Relaxed structures from a DFT study of interstitial N at the Σ5 (310)[001] symmetric tilt grain boundary in CsCl-type RuAl

They can include metastable forms and reference structures, such as a clean host or a free molecule. Learned potentials proposed many of the starting structures, and made any amorphous part.

A slab (Al78NRu78, net moment 1.6 μB), relaxed in r2SCAN with the first 24 atoms held:
157
Lattice="8.9491 0 0 0 9.4332 0 0 0 37.64" pbc="T T F"
Al 0.002 8.624 17.707
Al 2.985 8.624 17.707
Al 5.968 8.624 17.707
Ru 1.493 3.805 18.046
Ru 4.476 3.805 18.046
Ru 7.459 3.805 18.046
Al 0.002 1.776 18.647
Al 2.985 1.776 18.647
Al 5.968 1.776 18.647
Ru 0.002 6.536 18.913
Ru 2.985 6.536 18.913
Ru 5.968 6.536 18.913
Ru 1.493 8.679 19.827
Ru 4.476 8.679 19.827
Ru 7.459 8.679 19.827
Al 0.002 4.094 20.071
Al 2.985 4.094 20.071
Al 5.968 4.094 20.071
Ru 1.493 5.921 20.908
Ru 4.476 5.921 20.908
Ru 7.459 5.921 20.908
Al 0.002 0.979 21.171
Al 2.985 0.979 21.171
Al 5.968 0.979 21.171
Ru 0.004 2.746 6.479
Ru 3.014 2.726 6.492
Ru 5.942 2.726 6.492
Ru 4.478 0.941 7.481
Ru 1.49 0.951 7.491
Ru 7.467 0.951 7.491
Al 0.002 5.389 7.609
Al 2.978 5.396 7.607
Al 5.976 5.396 7.608
Ru 1.495 3.554 8.385
Ru 4.477 3.561 8.378
Ru 7.459 3.554 8.385
Al 0.002 8.407 8.427
Al 2.979 8.403 8.436
Al 5.976 8.403 8.436
Ru 1.492 6.488 9.237
Ru 4.477 6.487 9.234
Ru 7.463 6.488 9.237
Al 0.003 1.703 9.437
Al 2.983 1.701 9.435
Al 5.971 1.701 9.434
Al 0.002 4.639 10.334
Al 2.983 4.642 10.336
Al 5.971 4.642 10.336
Ru 1.493 9.277 10.32
Ru 4.477 9.277 10.316
Ru 7.462 9.277 10.32
Ru 1.494 2.733 11.219
Ru 4.477 2.733 11.215
Ru 7.459 2.733 11.219
Al 0.002 7.402 11.218
Al 2.985 7.402 11.216
Al 5.969 7.402 11.216
Al 0.002 0.845 12.197
Al 2.986 0.844 12.194
Al 5.968 0.844 12.194
Ru 1.493 5.554 12.2
Ru 4.476 5.556 12.199
Ru 7.46 5.555 12.2
Al 0.002 3.637 13.098
Al 2.986 3.637 13.097
Al 5.967 3.637 13.097
Ru 1.494 8.381 13.118
Ru 4.476 8.381 13.117
Ru 7.459 8.381 13.118
Ru 1.494 1.783 14.085
Ru 4.476 1.784 14.084
Ru 7.459 1.783 14.085
Al 0.002 6.535 14.093
Al 2.985 6.535 14.092
Al 5.967 6.535 14.092
Ru 1.493 4.601 14.954
Ru 4.476 4.601 14.954
Ru 7.459 4.601 14.954
Al 0.002 9.306 14.994
Al 2.986 9.306 14.994
Al 5.967 9.306 14.994
Al 0.002 2.809 15.983
Al 2.985 2.809 15.983
Al 5.968 2.809 15.983
Ru 1.493 7.439 16.049
Ru 4.476 7.439 16.049
Ru 7.459 7.439 16.049
Al 0.001 5.479 16.72
Al 2.984 5.479 16.72
Al 5.968 5.479 16.72
Ru 1.494 0.943 16.873
Ru 4.476 0.942 16.872
Ru 7.46 0.942 16.873
Ru 1.493 2.961 21.759
Ru 4.476 2.959 21.754
Ru 7.459 2.961 21.759
Al 0.002 7.742 21.859
Al 2.985 7.742 21.86
Al 5.968 7.742 21.86
Al 0.002 4.817 22.832
Al 2.985 4.818 22.832
Al 5.968 4.818 22.832
Ru 1.492 0.103 22.893
Ru 4.476 0.103 22.896
Ru 7.46 0.103 22.893
Ru 1.492 6.713 23.724
Ru 4.476 6.714 23.723
Ru 7.461 6.713 23.724
Al 0.002 2.028 23.75
Al 2.984 2.027 23.751
Al 5.97 2.027 23.75
Ru 1.495 3.874 24.694
Ru 4.477 3.868 24.689
Ru 7.46 3.873 24.693
Al 2.979 8.563 24.748
Al 5.975 8.563 24.748
Al 0.002 8.561 24.757
Ru 1.493 1.044 25.646
Ru 4.478 1.048 25.647
Ru 7.463 1.045 25.646
Al 0.002 5.777 25.62
Al 2.985 5.768 25.617
Al 5.971 5.768 25.617
Al 0.004 2.917 26.582
Al 2.982 2.923 26.591
Al 5.973 2.923 26.591
Ru 1.496 7.636 26.618
Ru 4.478 7.64 26.586
Ru 7.459 7.636 26.618
Al 0.003 0.073 27.534
Al 2.987 0.09 27.52
Al 5.97 0.09 27.521
Ru 1.49 4.818 27.509
Ru 4.478 4.795 27.477
Ru 7.465 4.817 27.509
Al 3.021 6.659 28.436
Al 5.934 6.659 28.437
Ru 1.499 1.977 28.527
Ru 4.478 2.019 28.549
Ru 7.457 1.978 28.53
Al 0.003 6.676 28.464
Al 0.004 3.833 29.272
Al 2.961 3.878 29.36
Al 5.993 3.879 29.36
Ru 4.478 8.569 29.444
Ru 1.509 8.528 29.536
Ru 7.448 8.527 29.536
Al 0.004 0.955 30.15
Al 2.991 0.947 30.163
Al 5.964 0.947 30.164
Ru 4.477 5.658 30.348
Ru 1.438 5.67 30.43
Ru 7.519 5.67 30.429
Al 3.063 7.467 31.12
Al 5.892 7.465 31.12
Al 0.003 7.652 31.215
N 0.004 5.755 31.653
